Relaxed structures from a DFT study of a Si vacancy near the interface of pseudomorphic Si0.5Ge0.5 on Si(001)

They can include metastable forms and reference structures, such as a clean host or a free molecule. Learned potentials proposed many of the starting structures, and made any amorphous part.

A periodic cell (Ge60Si179), relaxed in r2SCAN:
239
Lattice="12.174 0 0 0 12.174 0 0 0 33.1968" pbc="T T T"
Ge 7.908 0.596 0.696
Si 11.588 1.819 0.682
Si 3.043 3.024 0.737
Si 6.674 4.267 0.678
Ge 10.344 5.474 0.673
Ge 1.833 6.673 0.721
Si 5.466 7.965 0.691
Ge 9.115 9.164 0.704
Ge 0.626 10.311 0.705
Si 4.267 11.571 0.731
Ge 0.023 0.022 2.12
Si 3.651 1.208 2.12
Ge 7.249 2.454 2.117
Ge 10.994 3.631 2.108
Si 2.412 4.819 2.12
Ge 6.073 6.111 2.062
Ge 9.782 7.32 2.138
Si 1.226 8.499 2.133
Si 4.892 9.762 2.104
Si 8.479 10.962 2.134
Si 1.861 0.616 3.526
Si 5.443 1.794 3.528
Ge 9.124 3.046 3.532
Si 0.624 4.262 3.531
Ge 4.227 5.48 3.511
Ge 7.895 6.734 3.539
Si 11.632 7.883 3.529
Ge 3.055 9.151 3.52
Si 6.681 10.364 3.522
Ge 10.316 11.558 3.518
Si 6.076 0 4.914
Si 0.021 6.07 4.904
Si 3.644 7.309 4.917
Si 7.282 8.566 4.915
Ge 10.989 9.704 4.921
Si 2.462 11.005 4.92
Ge 9.721 1.214 5.002
Ge 1.221 2.431 4.955
Ge 4.86 3.623 4.955
Ge 8.495 4.877 4.977
Si 7.845 0.62 6.341
Ge 1.841 6.666 6.331
Ge 5.466 7.912 6.312
Ge 9.12 9.092 6.343
Si 4.261 11.601 6.295
Si 11.572 1.819 6.387
Si 3.033 3.062 6.379
Si 6.683 4.226 6.368
Ge 10.391 5.483 6.364
Ge 0.64 10.421 6.352
Si 7.259 2.42 7.732
Si 10.988 3.629 7.741
Ge 4.839 9.785 7.728
Ge 8.542 10.992 7.74
Si 0.002 0.043 7.802
Ge 3.651 1.221 7.761
Si 2.461 4.855 7.767
Ge 6.082 6.059 7.772
Si 9.722 7.283 7.784
Ge 1.198 8.528 7.763
Ge 9.125 3.021 9.094
Si 7.921 6.7 9.148
Si 1.813 0.629 9.182
Si 5.479 1.871 9.161
Ge 0.626 4.24 9.177
Si 4.245 5.452 9.172
Ge 11.53 7.901 9.217
Ge 3.019 9.167 9.216
Ge 6.692 10.374 9.172
Si 10.373 11.554 9.159
Ge 8.514 4.873 10.539
Ge 6.101 0.071 10.596
Ge 9.728 1.189 10.57
Si 1.26 2.422 10.6
Si 4.834 3.646 10.556
Si 0.043 6.066 10.599
Ge 3.66 7.273 10.607
Ge 7.311 8.506 10.592
Si 10.908 9.762 10.578
Si 2.381 11.02 10.579
Si 7.926 0.633 12.031
Ge 11.591 1.813 11.994
Si 3.055 3.053 11.983
Ge 6.668 4.22 11.977
Ge 10.369 5.484 11.976
Si 1.839 6.625 12.004
Si 5.49 7.892 11.999
Si 9.12 9.197 11.989
Ge 0.551 10.396 11.985
Ge 4.21 11.618 11.98
Ge 1.211 8.49 13.337
Si 3.645 1.271 13.39
Si 7.328 2.429 13.414
Si 2.478 4.837 13.421
Ge 6.063 6.076 13.436
Ge 9.694 7.346 13.38
Ge 4.883 9.743 13.367
Si 8.549 11.002 13.391
Si 12.094 0.011 13.459
Ge 10.95 3.646 13.451
Ge 1.809 0.622 14.758
Ge 5.484 1.834 14.826
Si 9.083 3.07 14.836
Si 0.646 4.278 14.775
Si 7.906 6.677 14.804
Ge 11.54 7.976 14.805
Ge 3.055 9.058 14.788
Ge 6.732 10.401 14.802
Si 4.284 5.406 14.878
Si 10.264 11.631 14.869
Ge 1.213 2.469 16.209
Si 8.531 4.895 16.198
Ge 0.039 6.102 16.179
Si 3.673 7.24 16.201
Ge 7.312 8.505 16.194
Si 10.914 9.808 16.198
Ge 2.396 10.921 16.18
Si 6.051 0.003 16.254
Si 5.003 3.633 16.328
Ge 9.533 1.281 16.367
Si 10.359 5.51 17.537
Si 4.23 11.516 17.548
Si 11.52 1.858 17.593
Si 3.104 3.032 17.584
Si 1.866 6.697 17.583
Si 5.47 7.882 17.56
Si 9.129 9.172 17.571
Si 0.554 10.356 17.573
Si 6.912 4.199 17.747
Si 7.577 0.731 17.896
Si 12.156 0.021 18.921
Si 3.683 1.171 18.905
Si 10.933 3.701 18.918
Si 2.463 4.858 18.925
Si 6.132 6.076 18.92
Si 9.746 7.332 18.913
Si 1.212 8.527 18.913
Si 4.866 9.707 18.92
Si 8.46 10.976 18.942
Si 5.734 1.647 19.977
Si 8.953 3.17 20.056
Si 1.836 0.597 20.266
Si 0.613 4.273 20.269
Si 4.309 5.439 20.265
Si 7.926 6.729 20.286
Si 11.567 7.924 20.277
Si 3.042 9.11 20.276
Si 6.687 10.284 20.305
Si 10.311 11.596 20.266
Si 5.024 3.525 21.445
Si 9.628 1.312 21.49
Si 1.224 2.432 21.604
Si 8.531 4.883 21.597
Si 0.014 6.096 21.63
Si 3.672 7.272 21.622
Si 10.943 9.761 21.622
Si 2.43 10.943 21.627
Si 6.089 12.144 21.593
Si 7.309 8.503 21.669
Si 7.907 0.615 22.946
Si 11.509 1.854 22.902
Si 3.134 3.003 22.875
Si 6.71 4.238 22.941
Si 10.36 5.478 22.972
Si 1.845 6.688 22.983
Si 5.476 7.893 22.999
Si 9.138 9.136 22.999
Si 0.598 10.349 22.981
Si 4.259 11.561 22.968
Si 12.138 0.025 24.297
Si 3.66 1.217 24.317
Si 7.31 2.429 24.326
Si 10.958 3.648 24.324
Si 2.488 4.83 24.282
Si 6.087 6.053 24.328
Si 9.744 7.298 24.341
Si 1.22 8.519 24.338
Si 4.874 9.737 24.335
Si 8.526 10.974 24.332
Si 1.809 0.626 25.662
Si 5.482 1.824 25.689
Si 9.135 3.036 25.694
Si 0.641 4.243 25.658
Si 4.266 5.461 25.694
Si 7.914 6.678 25.692
Si 11.572 7.905 25.702
Si 3.044 9.135 25.696
Si 6.699 10.351 25.692
Si 10.347 11.571 25.698
Si 0.021 6.07 27.042
Si 3.652 7.298 27.047
Si 7.305 8.514 27.048
Si 2.424 10.971 27.037
Si 6.085 -0.001 27.056
Si 9.742 1.217 27.068
Si 1.222 2.436 27.052
Si 4.875 3.642 27.063
Si 8.528 4.858 27.062
Si 10.957 9.739 27.058
Si 7.909 0.606 28.424
Si 11.573 1.828 28.423
Si 3.047 3.041 28.423
Si 6.701 4.251 28.427
Si 10.363 5.468 28.414
Si 1.832 6.694 28.42
Si 5.477 7.904 28.41
Si 9.127 9.127 28.419
Si 0.612 10.355 28.414
Si 4.251 11.57 28.41
Si 0.013 0.003 29.787
Si 3.65 1.215 29.787
Si 7.301 2.425 29.797
Si 10.965 3.649 29.791
Si 2.443 4.871 29.787
Si 6.084 6.08 29.783
Si 9.74 7.297 29.777
Si 1.221 8.529 29.778
Si 4.863 9.734 29.765
Si 8.518 10.956 29.787
Si 7.906 6.693 31.145
Si 11.564 7.918 31.135
Si 3.05 9.131 31.146
Si 6.681 10.347 31.139
Si 10.355 11.571 31.14
Si 1.837 0.604 31.165
Si 5.466 1.825 31.161
Si 9.134 3.036 31.151
Si 0.623 4.254 31.151
Si 4.264 5.478 31.162
Si 9.767 1.219 32.517
Si 1.237 2.434 32.532
Si 4.848 3.647 32.536
Si 8.488 4.855 32.502
Si 0.008 6.092 32.484
Si 3.669 7.318 32.518
Si 7.279 8.521 32.504
Si 10.956 9.745 32.494
Si 2.473 10.955 32.526
Si 6.056 12.161 32.512

A periodic cell (Ge60Si179), relaxed in r2SCAN:
239
Lattice="12.174 0 0 0 12.174 0 0 0 33.1968" pbc="T T T"
Ge 7.908 0.596 0.696
Si 11.589 1.82 0.679
Si 3.041 3.022 0.734
Si 6.672 4.266 0.677
Ge 10.345 5.472 0.673
Ge 1.831 6.671 0.72
Si 5.462 7.965 0.693
Ge 9.116 9.163 0.706
Ge 0.626 10.312 0.705
Si 4.264 11.572 0.73
Ge 0.025 0.024 2.12
Si 3.65 1.209 2.12
Ge 7.249 2.454 2.117
Ge 10.995 3.629 2.108
Si 2.411 4.817 2.12
Ge 6.072 6.11 2.061
Ge 9.785 7.318 2.137
Si 1.226 8.498 2.131
Si 4.89 9.763 2.104
Si 8.48 10.963 2.133
Si 1.862 0.618 3.528
Si 5.442 1.795 3.528
Ge 9.126 3.044 3.532
Si 0.624 4.259 3.534
Ge 4.226 5.478 3.51
Ge 7.897 6.732 3.536
Si 11.634 7.882 3.529
Ge 3.054 9.152 3.52
Si 6.68 10.366 3.519
Ge 10.318 11.559 3.518
Si 6.078 0.001 4.913
Si 0.022 6.069 4.904
Si 3.643 7.309 4.915
Si 7.284 8.566 4.907
Ge 10.992 9.704 4.919
Si 2.464 11.007 4.92
Ge 9.724 1.215 5.003
Ge 1.223 2.432 4.963
Ge 4.859 3.623 4.956
Ge 8.496 4.876 4.976
Si 7.849 0.62 6.341
Ge 1.841 6.666 6.332
Ge 5.471 7.91 6.303
Ge 9.12 9.093 6.334
Si 4.264 11.603 6.295
Si 11.573 1.815 6.396
Si 3.037 3.066 6.387
Si 6.684 4.226 6.367
Ge 10.392 5.48 6.364
Ge 0.643 10.422 6.353
Si 7.262 2.42 7.731
Si 10.992 3.629 7.746
Ge 4.852 9.784 7.718
Ge 8.549 10.99 7.737
Si 0.004 0.036 7.811
Ge 3.655 1.222 7.764
Si 2.466 4.864 7.777
Ge 6.081 6.06 7.768
Si 9.716 7.284 7.774
Ge 1.202 8.529 7.762
Ge 9.127 3.02 9.096
Si 7.917 6.7 9.143
Si 1.818 0.626 9.186
Si 5.484 1.872 9.163
Ge 0.629 4.244 9.183
Si 4.253 5.463 9.182
Ge 11.52 7.909 9.203
Ge 3.037 9.161 9.202
Ge 6.702 10.374 9.168
Si 10.372 11.544 9.169
Ge 8.509 4.876 10.534
Ge 6.114 0.069 10.592
Ge 9.734 1.187 10.57
Si 1.266 2.422 10.603
Si 4.838 3.65 10.557
Si 0.03 6.084 10.585
Ge 3.678 7.29 10.623
Ge 7.314 8.505 10.589
Si 10.899 9.747 10.594
Si 2.407 11.005 10.564
Si 7.936 0.628 12.033
Ge 11.594 1.815 11.995
Si 3.063 3.051 11.986
Ge 6.668 4.226 11.98
Ge 10.36 5.497 11.967
Si 1.826 6.647 11.98
Si 5.512 7.922 12.027
Si 9.107 9.168 12.015
Ge 0.579 10.373 11.954
Ge 4.229 11.611 11.975
Ge 1.218 8.493 13.35
Si 3.68 1.262 13.383
Si 7.332 2.429 13.411
Ge 10.93 3.662 13.434
Si 2.43 4.855 13.375
Ge 6.058 6.082 13.44
Ge 9.661 7.306 13.429
Ge 4.926 9.784 13.417
Si 8.559 10.994 13.395
Si 12.158 12.163 13.407
Ge 1.846 0.616 14.737
Ge 5.502 1.844 14.836
Si 9.082 3.063 14.833
Si 0.621 4.283 14.754
Si 4.205 5.466 14.808
Ge 11.54 7.943 14.811
Ge 3.066 9.095 14.8
Si 10.359 11.562 14.785
Si 7.871 6.604 14.886
Ge 6.774 10.48 14.893
Ge 9.729 1.22 16.207
Ge 1.223 2.47 16.152
Si 4.85 3.691 16.207
Ge 12.153 6.059 16.199
Si 3.636 7.261 16.2
Ge 7.316 8.505 16.215
Si 10.962 9.787 16.194
Ge 2.479 10.971 16.207
Si 8.408 4.755 16.324
Si 6.209 0.162 16.4
Si 11.599 1.827 17.544
Si 3.04 3.066 17.544
Si 10.289 5.427 17.571
Si 1.823 6.694 17.578
Si 5.44 7.902 17.563
Si 9.169 9.148 17.572
Si 0.61 10.361 17.567
Si 4.324 11.609 17.593
Si 6.551 4.092 17.768
Si 8.046 0.858 17.887
Si 0.018 0.009 18.918
Si 3.668 1.266 18.909
Si 10.926 3.6 18.909
Si 2.415 4.866 18.925
Si 6.04 6.072 18.92
Si 9.735 7.29 18.913
Si 1.212 8.526 18.918
Si 4.879 9.746 18.922
Si 8.562 10.979 18.933
Si 5.569 2.046 20.043
Si 9.008 2.758 19.994
Si 7.893 6.66 20.25
Si 1.844 0.626 20.272
Si 0.581 4.237 20.269
Si 4.219 5.513 20.298
Si 11.568 7.881 20.27
Si 3.039 9.152 20.27
Si 6.719 10.36 20.263
Si 10.394 11.518 20.298
Si 8.466 4.696 21.447
Si 6.133 0.133 21.476
Si 9.748 1.189 21.592
Si 1.213 2.432 21.629
Si 4.861 3.667 21.596
Si 12.158 6.055 21.626
Si 3.624 7.333 21.642
Si 7.307 8.507 21.619
Si 10.984 9.697 21.642
Si 2.448 10.978 21.624
Si 7.914 0.609 22.946
Si 6.697 4.245 22.942
Si 10.286 5.389 22.888
Si 4.31 11.633 22.904
Si 11.559 1.821 22.971
Si 3.043 3.042 22.97
Si 1.805 6.691 22.991
Si 5.477 7.919 22.978
Si 9.132 9.11 22.979
Si 0.627 10.343 22.991
Si 3.662 1.223 24.325
Si 7.305 2.428 24.321
Si 10.942 3.641 24.325
Si 2.437 4.867 24.336
Si 6.096 6.077 24.318
Si 9.718 7.242 24.29
Si 4.888 9.781 24.295
Si 8.513 10.951 24.32
Si 12.167 12.169 24.335
Si 1.215 8.517 24.351
Si 1.828 0.61 25.685
Si 5.484 1.825 25.692
Si 9.124 3.033 25.696
Si 0.601 4.259 25.687
Si 4.271 5.471 25.688
Si 7.911 6.68 25.692
Si 11.543 7.884 25.674
Si 3.06 9.148 25.673
Si 6.696 10.348 25.692
Si 10.336 11.561 25.691
Si 3.664 7.311 27.037
Si 7.303 8.514 27.05
Si 10.939 9.721 27.041
Si 2.435 10.958 27.048
Si 9.735 1.21 27.063
Si 1.216 2.436 27.05
Si 4.874 3.648 27.059
Si 8.52 4.858 27.062
Si 12.171 6.082 27.058
Si 6.086 12.172 27.056
Si 7.907 0.605 28.426
Si 11.568 1.822 28.419
Si 3.044 3.045 28.417
Si 6.696 4.252 28.43
Si 10.346 5.471 28.424
Si 1.833 6.704 28.407
Si 5.479 7.904 28.414
Si 9.121 9.127 28.422
Si 0.603 10.341 28.399
Si 4.258 11.565 28.417
Si 3.648 1.217 29.782
Si 7.299 2.425 29.797
Si 10.961 3.646 29.788
Si 2.442 4.877 29.778
Si 6.081 6.08 29.786
Si 9.729 7.299 29.785
Si 1.218 8.528 29.775
Si 4.868 9.732 29.772
Si 8.517 10.956 29.79
Si 0.008 12.168 29.777
Si 0.622 4.256 31.144
Si 11.562 7.916 31.134
Si 3.047 9.132 31.145
Si 6.682 10.346 31.145
Si 10.355 11.569 31.139
Si 1.833 0.601 31.156
Si 5.463 1.825 31.16
Si 9.132 3.034 31.151
Si 4.259 5.479 31.161
Si 7.9 6.694 31.152
Si 9.767 1.218 32.516
Si 1.235 2.433 32.524
Si 4.845 3.647 32.535
Si 8.487 4.853 32.503
Si 0.006 6.09 32.482
Si 3.666 7.318 32.517
Si 7.278 8.522 32.511
Si 10.957 9.744 32.493
Si 2.471 10.956 32.523
Si 6.055 12.163 32.513

A periodic cell (Ge60Si179), relaxed in r2SCAN:
239
Lattice="12.174 0 0 0 12.174 0 0 0 33.1968" pbc="T T T"
Ge 7.909 0.589 0.696
Si 11.588 1.812 0.68
Si 3.044 3.015 0.735
Si 6.674 4.258 0.678
Ge 10.343 5.465 0.673
Ge 1.833 6.664 0.72
Si 5.466 7.958 0.694
Ge 9.117 9.156 0.707
Ge 0.627 10.306 0.705
Si 4.268 11.566 0.73
Ge 0.024 0.016 2.115
Si 3.652 1.201 2.115
Ge 7.25 2.446 2.113
Ge 10.994 3.622 2.103
Si 2.414 4.811 2.114
Ge 6.075 6.102 2.057
Ge 9.784 7.311 2.132
Si 1.227 8.491 2.126
Si 4.893 9.757 2.1
Si 8.481 10.956 2.13
Si 1.862 0.609 3.516
Si 5.444 1.784 3.52
Ge 9.125 3.036 3.524
Si 0.625 4.252 3.52
Ge 4.23 5.469 3.5
Ge 7.899 6.723 3.529
Si 11.634 7.875 3.518
Ge 3.056 9.144 3.509
Si 6.682 10.357 3.513
Ge 10.318 11.553 3.51
Ge 1.223 2.423 4.942
Ge 4.86 3.612 4.942
Si 0.022 6.06 4.885
Si 3.648 7.3 4.898
Si 7.286 8.557 4.897
Ge 10.994 9.697 4.905
Si 2.466 10.997 4.904
Si 6.08 12.165 4.902
Ge 9.724 1.208 4.992
Ge 8.495 4.867 4.964
Si 7.85 0.611 6.328
Si 6.682 4.213 6.35
Ge 10.394 5.471 6.343
Ge 1.843 6.655 6.303
Ge 5.472 7.899 6.287
Ge 9.124 9.086 6.319
Ge 0.646 10.412 6.333
Si 4.265 11.59 6.277
Si 11.576 1.812 6.373
Si 3.034 3.052 6.363
Ge 3.657 1.21 7.739
Si 7.263 2.411 7.715
Si 10.994 3.623 7.724
Si 2.459 4.85 7.742
Ge 6.077 6.046 7.745
Si 9.725 7.275 7.749
Ge 1.207 8.514 7.729
Ge 4.849 9.77 7.699
Ge 8.55 10.981 7.72
Si 0.008 0.033 7.779
Si 5.481 1.864 9.14
Ge 9.132 3.011 9.073
Si 4.237 5.449 9.144
Si 7.922 6.688 9.102
Ge 6.698 10.362 9.143
Si 10.384 11.538 9.134
Si 1.821 0.615 9.155
Ge 0.631 4.238 9.158
Ge 11.537 7.887 9.172
Ge 3.033 9.143 9.178
Ge 9.741 1.175 10.538
Si 4.826 3.647 10.521
Ge 8.522 4.876 10.5
Ge 7.31 8.481 10.545
Si 10.927 9.735 10.538
Si 2.394 10.991 10.53
Ge 6.106 0.059 10.563
Si 1.275 2.413 10.566
Si 0.04 6.07 10.573
Ge 3.657 7.262 10.591
Ge 6.66 4.251 11.917
Ge 10.37 5.479 11.946
Si 9.133 9.144 11.922
Ge 0.581 10.357 11.94
Ge 4.21 11.601 11.939
Si 7.936 0.614 11.99
Ge 11.612 1.798 11.955
Si 3.059 3.047 11.96
Si 1.823 6.633 11.989
Si 5.497 7.886 11.967
Si 3.651 1.247 13.35
Si 7.321 2.454 13.314
Ge 4.89 9.738 13.331
Si 8.577 10.941 13.294
Ge 10.954 3.628 13.401
Si 2.435 4.832 13.383
Ge 6.061 6.082 13.415
Ge 9.694 7.326 13.369
Ge 1.218 8.491 13.36
Si 12.153 12.155 13.384
Ge 1.829 0.61 14.743
Ge 5.519 1.809 14.746
Si 9.071 3.035 14.747
Ge 6.768 10.393 14.739
Si 10.32 11.572 14.73
Si 0.615 4.256 14.767
Si 4.23 5.426 14.805
Si 7.91 6.657 14.807
Ge 11.529 7.961 14.82
Ge 3.088 9.081 14.801
Ge 9.305 1.085 16.132
Si 6.481 0.12 16.156
Ge 1.089 2.411 16.196
Si 4.853 3.61 16.175
Si 8.49 4.819 16.163
Ge 12.167 6.065 16.192
Si 3.676 7.237 16.195
Ge 7.349 8.525 16.189
Si 10.959 9.839 16.185
Ge 2.582 10.995 16.204
Si 11.307 1.77 17.531
Si 4.548 11.621 17.533
Si 3.02 3.001 17.552
Si 6.734 4.043 17.558
Si 10.277 5.501 17.552
Si 1.848 6.688 17.57
Si 5.505 7.835 17.558
Si 9.111 9.361 17.594
Si 0.644 10.396 17.551
Si 12.127 0.024 18.907
Si 3.704 1.189 18.905
Si 7.398 2.109 18.947
Si 10.889 3.65 18.908
Si 2.439 4.841 18.912
Si 6.127 5.962 18.898
Si 9.707 7.406 18.889
Si 1.221 8.538 18.897
Si 4.927 9.717 18.899
Si 8.405 11.28 18.959
Si 1.829 0.605 20.236
Si 0.588 4.237 20.245
Si 3.06 9.145 20.244
Si 5.501 1.796 20.302
Si 9.11 3.005 20.299
Si 4.276 5.447 20.267
Si 7.917 6.689 20.255
Si 11.56 7.92 20.254
Si 6.707 10.357 20.301
Si 10.321 11.588 20.296
Si 1.226 2.425 21.616
Si 4.887 3.641 21.645
Si 8.516 4.865 21.631
Si 12.167 6.076 21.605
Si 3.663 7.302 21.602
Si 7.311 8.507 21.635
Si 10.939 9.733 21.629
Si 2.424 10.955 21.616
Si 9.763 1.222 21.686
Si 6.057 12.15 21.681
Si 7.91 0.597 23.009
Si 11.594 1.824 23.016
Si 3.046 3.035 22.986
Si 6.701 4.261 23.004
Si 10.353 5.466 22.984
Si 1.828 6.689 22.961
Si 5.474 7.909 22.986
Si 9.13 9.113 23
Si 0.6 10.344 22.981
Si 4.229 11.554 23.016
Si 2.436 4.87 24.339
Si 1.215 8.509 24.336
Si 3.64 1.216 24.364
Si 7.308 2.429 24.362
Si 10.969 3.653 24.36
Si 6.085 6.087 24.357
Si 9.743 7.287 24.355
Si 4.858 9.725 24.357
Si 8.52 10.942 24.362
Si 0.008 12.162 24.364
Si 1.824 0.604 25.728
Si 5.476 1.82 25.715
Si 9.138 3.035 25.717
Si 0.617 4.266 25.717
Si 4.257 5.472 25.711
Si 7.915 6.686 25.716
Si 11.569 7.904 25.711
Si 3.034 9.115 25.712
Si 6.689 10.335 25.714
Si 10.348 11.555 25.718
Si 9.742 1.209 27.08
Si 1.217 2.436 27.079
Si 4.868 3.645 27.075
Si 8.523 4.858 27.078
Si 0.003 6.086 27.083
Si 3.645 7.293 27.074
Si 7.303 8.511 27.076
Si 10.958 9.729 27.077
Si 2.437 10.946 27.074
Si 6.084 12.165 27.072
Si 7.909 0.6 28.434
Si 11.569 1.823 28.44
Si 3.045 3.04 28.439
Si 6.695 4.248 28.438
Si 10.348 5.471 28.439
Si 1.827 6.692 28.445
Si 5.474 7.897 28.43
Si 9.128 9.123 28.438
Si 0.612 10.344 28.434
Si 4.261 11.555 28.434
Si 3.651 1.209 29.795
Si 7.299 2.42 29.803
Si 10.959 3.645 29.802
Si 2.44 4.866 29.802
Si 6.08 6.073 29.796
Si 9.731 7.295 29.798
Si 1.219 8.524 29.8
Si 4.87 9.725 29.787
Si 8.52 10.953 29.799
Si 0.013 12.171 29.798
Si 11.561 7.911 31.148
Si 10.356 11.566 31.148
Si 1.838 0.598 31.17
Si 5.466 1.819 31.166
Si 9.13 3.03 31.157
Si 0.619 4.247 31.159
Si 4.261 5.471 31.172
Si 7.9 6.688 31.158
Si 3.051 9.126 31.159
Si 6.687 10.34 31.151
Si 9.766 1.213 32.519
Si 1.237 2.426 32.534
Si 4.848 3.639 32.539
Si 8.486 4.847 32.506
Si 0.006 6.084 32.489
Si 3.67 7.311 32.524
Si 7.28 8.516 32.514
Si 10.956 9.74 32.5
Si 2.474 10.951 32.53
Si 6.058 12.156 32.515
